Relaxed structures: P63/m Si3N4(11-20) on P42/mnm MgF2(110)

1 cell of Si3N4(11-20) on 2 of MgF2(110), with [0001] along [001]; the film is strained by +4.3% and −1.4% in the plane and −0.5% along its normal. The learned potential PET-MAD placed the film on the substrate, for up to three pairs of terminations. DFT then relaxed up to 6 Å on each side of the interface, with the rest of the substrate held and the rest of the film rigid, and the same atoms of each slab alone.

The strained slab of P63/m Si3N4(11-20) alone (40 N and 30 Si atoms), relaxed in r2SCAN+rVV10:
70
Lattice="3.0267 0 0 0 12.9721 0 0 0 33.6" pbc="T T F"
N 3.023 0.407 6.903
Si 1.51 0.068 7.423
N 1.511 11.168 7.757
Si 3.024 10.485 8.177
N 1.512 6.95 8.323
Si 3.025 7.312 8.87
N 3.024 9.177 9.186
N 1.509 0.501 9.266
Si 1.509 1.902 10.117
N 3.022 2.732 10.35
Si 1.509 12.366 10.54
N 3.022 11.491 10.632
N 3.023 6.917 10.68
Si 3.024 9.698 10.789
Si 1.51 6.5 11.397
N 1.51 4.735 11.634
N 1.511 9.436 11.639
Si 3.023 3.891 11.685
N 1.511 0.679 11.88
Si 3.024 1.075 12.814
N 3.023 2.763 13.025
N 1.51 7.09 13.049
Si 1.51 8.794 13.227
N 3.023 9.274 14.003
N 3.024 0.33 14.394
N 3.025 5.145 14.422
Si 1.511 6.048 14.397
Si 3.023 3.426 14.611
Si 1.511 12.89 15.207
N 1.511 3.008 15.422
Si 3.023 10.266 15.422
N 1.51 11.171 15.399
N 1.51 7.046 15.812
Si 3.022 7.522 16.59
N 1.511 0.598 16.795
N 3.023 9.231 16.803
Si 1.51 2.308 17.006
N 3.023 2.788 17.783
N 3.024 6.816 18.174
N 3.025 11.631 18.201
Si 1.511 12.534 18.176
Si 3.023 9.912 18.39
Si 1.511 6.404 18.986
Si 3.023 3.78 19.202
N 1.51 4.685 19.178
N 1.511 9.494 19.201
N 1.51 0.56 19.591
Si 3.022 1.036 20.369
N 3.023 2.745 20.582
N 1.511 7.084 20.574
Si 1.51 8.772 20.78
N 3.023 9.188 21.729
Si 1.511 5.951 21.899
N 3.023 0.372 21.956
N 3.025 5.109 21.975
Si 3.022 3.355 22.208
Si 1.51 0.141 22.799
N 1.509 2.943 22.952
Si 3.024 10.428 23.103
N 1.511 11.33 23.093
N 1.51 7.091 23.25
Si 3.024 7.919 23.46
N 1.505 0.663 24.404
N 3.021 9.296 24.35
Si 1.508 2.482 24.723
N 3.022 2.847 25.29
Si 1.506 12.239 25.308
N 3.019 11.6 25.786
Si 3.02 9.734 26.173
N 1.508 9.409 26.708

The interface (48 F, 24 Mg, 40 N and 30 Si atoms), relaxed in r2SCAN+rVV10:
142
Lattice="3.0267 0 0 0 12.9721 0 0 0 53.76" pbc="T T F"
F 3.024 0.006 7.296
F 3.024 6.492 7.296
Mg 1.512 0.001 8.447
Mg 1.512 6.487 8.447
F 1.515 2.018 8.494
F 1.515 4.469 8.483
F 1.515 8.504 8.494
F 1.515 10.955 8.483
Mg 0.002 3.244 8.702
Mg 0.002 9.73 8.702
F 3.025 6.482 9.853
F 3.025 12.968 9.853
F 0 3.248 10.609
F 0 9.734 10.609
Mg 0 0 11.825
Mg 0 6.486 11.825
F 1.514 1.288 11.858
Mg 1.513 3.245 11.906
F 1.514 5.201 11.864
F 1.514 7.774 11.858
Mg 1.513 9.731 11.906
F 1.514 11.687 11.864
F 0 3.243 13.156
F 0 9.729 13.156
F 0 0 13.84
F 0 6.486 13.84
Mg 1.513 0 15.12
F 1.513 1.963 15.12
Mg 0 3.243 15.12
F 1.513 4.523 15.12
Mg 1.513 6.486 15.12
F 1.513 8.45 15.12
Mg 0 9.729 15.12
F 1.513 11.009 15.12
F 0 0 16.399
F 0 6.486 16.399
F 0 3.243 17.083
F 0 9.729 17.083
Mg 0 0 18.363
F 1.513 1.28 18.363
Mg 1.513 3.243 18.363
F 1.513 5.206 18.363
Mg 0 6.486 18.363
F 1.513 7.766 18.363
Mg 1.513 9.729 18.363
F 1.513 11.693 18.363
F 0 3.243 19.642
F 0 9.729 19.642
F 0 0 20.326
F 0 6.486 20.326
F 1.514 1.949 21.639
Mg 0 3.227 21.615
F 1.514 4.487 21.647
Mg 1.514 6.488 21.591
F 1.514 8.448 21.622
F 1.514 11.028 21.584
Mg 1.513 12.957 21.622
Mg 0 9.736 21.651
F 0 6.402 22.829
F 0 0.043 22.97
F 0.001 9.877 23.587
F 0.001 3.095 23.666
F 1.514 7.731 24.635
F 1.514 5.135 24.751
Mg 0.001 6.531 24.761
Mg 1.514 3.222 24.872
Mg 0.001 12.928 24.941
Mg 1.514 9.703 25.009
F 1.514 11.75 25.07
F 1.514 1.291 25.152
F 0.001 9.515 26.094
F 0.001 3.516 26.367
N 0.002 6.342 26.844
Si 0.001 4.708 27.604
Si 1.515 6.756 27.663
N 1.515 4.909 28.239
N 1.515 8.136 28.534
Si 0.002 8.841 29.302
N 1.515 1.88 29.383
N 0.002 10.457 29.389
Si 1.515 3.117 30.448
Si 1.515 0.695 30.562
N 0.002 4.013 30.621
N 0.002 8.022 30.843
N 0.002 12.839 30.81
Si 0.002 11.087 30.934
Si 1.515 7.72 31.677
N 1.515 10.733 31.832
Si 0.002 5.136 31.944
N 1.515 5.998 31.898
N 1.515 2.01 32.081
Si 0.002 2.359 33.022
N 0.002 4.052 33.275
N 1.516 8.397 33.251
Si 1.515 10.113 33.443
N 0.001 10.593 34.22
N 0.002 1.65 34.611
N 0.004 6.464 34.639
Si 1.516 7.368 34.614
Si 0.002 4.745 34.828
Si 1.516 1.237 35.424
N 1.516 4.327 35.639
Si 0.002 11.585 35.639
N 1.515 12.49 35.616
N 1.515 8.366 36.029
Si 0.001 8.842 36.807
N 1.516 1.917 37.012
N 0.001 10.551 37.02
Si 1.515 3.627 37.223
N 0.001 4.107 37.999
Si 1.516 0.882 38.393
N 0.002 8.136 38.39
N 0.004 12.95 38.418
Si 0.002 11.231 38.607
Si 1.516 7.723 39.203
Si 0.002 5.099 39.418
N 1.515 6.004 39.395
N 1.516 10.813 39.418
N 1.515 1.88 39.808
Si 0.001 2.356 40.586
N 0.001 4.065 40.799
N 1.516 8.403 40.791
Si 1.515 10.115 40.978
N 0.002 10.493 41.744
N 0.001 1.746 42.165
N 0.002 6.469 42.245
Si 1.515 7.363 42.173
Si 0.001 4.713 42.4
N 1.515 12.522 42.781
Si 1.514 1.244 42.938
Si 0.002 11.692 43.043
N 1.514 4.365 43.243
N 1.512 8.311 43.75
Si 3.026 9.299 44.281
N 1.508 1.747 44.533
N 0.003 10.873 44.487
Si 1.514 3.364 44.708
N 0 3.903 45.528
Si 1.511 7.704 45.579
N 3.025 8.395 45.841
N 1.512 6.131 46.265
Si 3.025 5.296 46.388

The strained slab of P63/m Si3N4(11-20) alone (40 N and 30 Si atoms), relaxed in r2SCAN+rVV10:
70
Lattice="3.0267 0 0 0 12.9721 0 0 0 32" pbc="T T F"
N 0.003 6.196 6.807
Si 1.516 7.01 6.888
N 1.516 3.885 7.008
N 1.516 8.592 7.233
Si 0.003 4.527 7.312
Si 0.003 9.182 8.084
N 0.003 10.774 8.267
N 1.516 1.411 8.352
Si 1.516 2.97 8.626
N 0.003 4.003 9.088
N 0.004 8.097 9.507
Si 1.516 0.673 9.837
Si 0.003 11.163 9.883
N 0.003 12.841 10.184
N 1.517 5.964 10.44
Si 1.517 7.745 10.374
Si 0.004 5.068 10.596
N 1.516 10.607 10.63
N 1.517 1.989 11.045
Si 0.004 2.339 11.838
N 0.003 4.069 11.988
N 1.517 8.313 12.001
Si 1.517 10.05 12.223
N 0.003 10.53 13
N 0.004 1.587 13.391
N 0.005 6.401 13.419
Si 1.518 7.304 13.393
Si 0.003 4.682 13.608
Si 1.518 1.174 14.204
N 1.517 4.264 14.418
Si 0.003 11.522 14.419
N 1.517 12.427 14.396
N 1.516 8.303 14.809
Si 0.003 8.778 15.587
N 1.517 1.854 15.792
N 0.003 10.487 15.8
Si 1.517 3.564 16.003
N 0.003 4.044 16.779
Si 1.518 0.818 17.173
N 0.004 8.073 17.17
N 0.005 12.887 17.198
Si 0.003 11.168 17.387
Si 1.518 7.66 17.983
Si 0.003 5.036 18.198
N 1.517 5.941 18.175
N 1.517 10.75 18.198
N 1.516 1.817 18.588
Si 0.003 2.292 19.366
N 0.003 4.001 19.579
N 1.517 8.34 19.571
Si 1.516 10.051 19.758
N 0.003 10.43 20.524
N 0.002 1.683 20.945
N 0.003 6.406 21.025
Si 1.516 7.3 20.953
Si 0.002 4.649 21.18
N 1.517 12.459 21.561
Si 1.516 1.18 21.718
Si 0.004 11.629 21.823
N 1.516 4.302 22.023
N 1.514 8.248 22.53
Si 0.001 9.236 23.061
N 1.51 1.684 23.313
N 0.004 10.81 23.267
Si 1.516 3.3 23.488
N 0.002 3.84 24.308
Si 1.513 7.641 24.359
N 0 8.331 24.621
N 1.513 6.067 25.045
Si 0 5.232 25.168
